Relaxed crystal structures

RbBi2F7 (Cmmm), relaxed in r2SCAN:
{"group": "Cmmm", "cell": {"a": 7.296, "b": 11.652, "c": 4.491}, "sites": [["Rb", "2a", 0, 0, 0], ["Bi", "4j", 0, 0.3035, 0.5], ["F", "2c", 0.5, 0, 0.5], ["F", "4i", 0, 0.2734, 0], ["F", "8q", 0.1873, 0.1432, 0.5]]}

TlBiF4 (R-3m), relaxed in r2SCAN:
{"group": "R-3m", "cell": {"a": 4.144, "c": 22.195}, "sites": [["Bi", "3a", 0, 0, 0], ["Tl", "3b", 0, 0, 0.5], ["F", "6c", 0, 0, 0.1011], ["F", "6c", 0, 0, 0.3541]]}

BiHgF5 (P3m1), relaxed in r2SCAN:
{"group": "P3m1", "cell": {"a": 3.991, "c": 7.353}, "sites": [["Bi", "1a", 0, 0, 0], ["Hg", "1b", "1/3", "2/3", 0.4846], ["F", "1a", 0, 0, 0.3091], ["F", "1a", 0, 0, 0.6971], ["F", "1b", "1/3", "2/3", 0.0908], ["F", "1c", "2/3", "1/3", 0.9285], ["F", "1c", "2/3", "1/3", 0.4935]]}

BiHgF5 (P3m1), relaxed in HSE06:
{"group": "P3m1", "cell": {"a": 3.998, "c": 7.54}, "sites": [["Bi", "1a", 0, 0, 0], ["Hg", "1b", "1/3", "2/3", 0.4749], ["F", "1a", 0, 0, 0.3104], ["F", "1a", 0, 0, 0.712], ["F", "1b", "1/3", "2/3", 0.0888], ["F", "1c", "2/3", "1/3", 0.9354], ["F", "1c", "2/3", "1/3", 0.4961]]}

TlPbBiF6 (P-6), relaxed in r2SCAN:
{"group": "P-6", "cell": {"a": 6.631, "c": 3.715}, "sites": [["Bi", "1a", 0, 0, 0], ["Tl", "1d", "1/3", "2/3", 0.5], ["Pb", "1f", "2/3", "1/3", 0.5], ["F", "3j", 0.6596, 0.0508, 0], ["F", "3k", 0.2326, -0.001, 0.5]]}

TlPbBiF6 (P3), relaxed in r2SCAN:
{"group": "P3", "cell": {"a": 6.62, "c": 3.825}, "sites": [["Bi", "1a", 0, 0, 0.04], ["Tl", "1b", "1/3", "2/3", 0.8712], ["Pb", "1c", "2/3", "1/3", 0.4478], ["F", "3d", 0.6962, 0.0934, -0.0304], ["F", "3d", 0.219, -0.0476, 0.4402]]}

RbPbBiF6 (P3), relaxed in r2SCAN:
{"group": "P3", "cell": {"a": 6.626, "c": 3.758}, "sites": [["Bi", "1a", 0, 0, 0.04], ["Rb", "1b", "1/3", "2/3", 0.552], ["Pb", "1c", "2/3", "1/3", 0.4477], ["F", "3d", 0.6523, 0.0438, 0.0068], ["F", "3d", 0.2353, 0.0032, 0.4792]]}

TlBiF4 (P21/m), relaxed in r2SCAN:
{"group": "P2_1/m", "cell": {"a": 6.351, "b": 3.711, "c": 8.154, "beta": 90.18}, "sites": [["Bi", "2e", 0.2464, 0.25, 0.1123], ["Tl", "2e", 0.7659, 0.25, 0.4132], ["F", "2e", 0.867, 0.25, 0.0712], ["F", "2e", 0.3718, 0.25, 0.3743], ["F", "2e", 0.4997, 0.25, 0.878], ["F", "2e", 0.9007, 0.25, 0.7484]]}

TlBiF4 (P21), relaxed in r2SCAN:
{"group": "P2_1", "cell": {"a": 6.357, "b": 3.759, "c": 8.145, "beta": 90.2}, "sites": [["Bi", "2a", 0.246, 0.28, 0.1126], ["Tl", "2a", 0.765, 0.2353, 0.4138], ["F", "2a", 0.8657, 0.2232, 0.0707], ["F", "2a", 0.3696, 0.2371, 0.3751], ["F", "2a", 0.5013, 0.2192, 0.8772], ["F", "2a", 0.9044, 0.2208, 0.7469]]}

TlBiF4 (Pmn21), relaxed in r2SCAN:
{"group": "Pmn2_1", "cell": {"a": 3.739, "b": 7.201, "c": 7.36}, "sites": [["Bi", "2a", 0, -0.0093, 0.104], ["Tl", "2a", 0, 0.4922, 0.3957], ["F", "2a", 0, 0.6823, 0.0794], ["F", "2a", 0, 0.1016, 0.4218], ["F", "2a", 0, 0.125, 0.801], ["F", "2a", 0, 0.7875, 0.6238]]}

TlBiF4 (P-1), relaxed in r2SCAN:
{"group": "P-1", "cell": {"a": 6.367, "b": 3.775, "c": 8.139, "alpha": 90.45, "beta": 90.09, "gamma": 90.27}, "sites": [["Bi", "2i", 0.2459, 0.3059, 0.1134], ["Tl", "2i", 0.7639, 0.2326, 0.4132], ["F", "2i", 0.8655, 0.2629, 0.07], ["F", "2i", 0.3691, 0.2649, 0.3761], ["F", "2i", 0.5003, 0.2651, 0.8766], ["F", "2i", 0.9034, 0.2568, 0.7458]]}

TlPbBiF6 (Imm2), relaxed in r2SCAN:
{"group": "Imm2", "cell": {"a": 4.116, "b": 6.277, "c": 12.226}, "sites": [["Bi", "2a", 0, 0, 0], ["Pb", "2a", 0, 0, 0.3319], ["Tl", "2a", 0, 0, 0.6661], ["F", "4d", 0, 0.7049, 0.4927], ["F", "4d", 0, 0.7364, 0.8506], ["F", "4d", 0, 0.795, 0.1528]]}

TlPbBiF6 (P-3), relaxed in r2SCAN:
{"group": "P-3", "cell": {"a": 6.664, "c": 7.447}, "sites": [["Bi", "2d", "1/3", "2/3", 0.1128], ["Pb", "2d", "1/3", "2/3", 0.6133], ["Tl", "2c", 0, 0, 0.2513], ["F", "6g", 0.4038, 0.322, 0.1034], ["F", "6g", 0.4236, 0.3286, 0.6436]]}
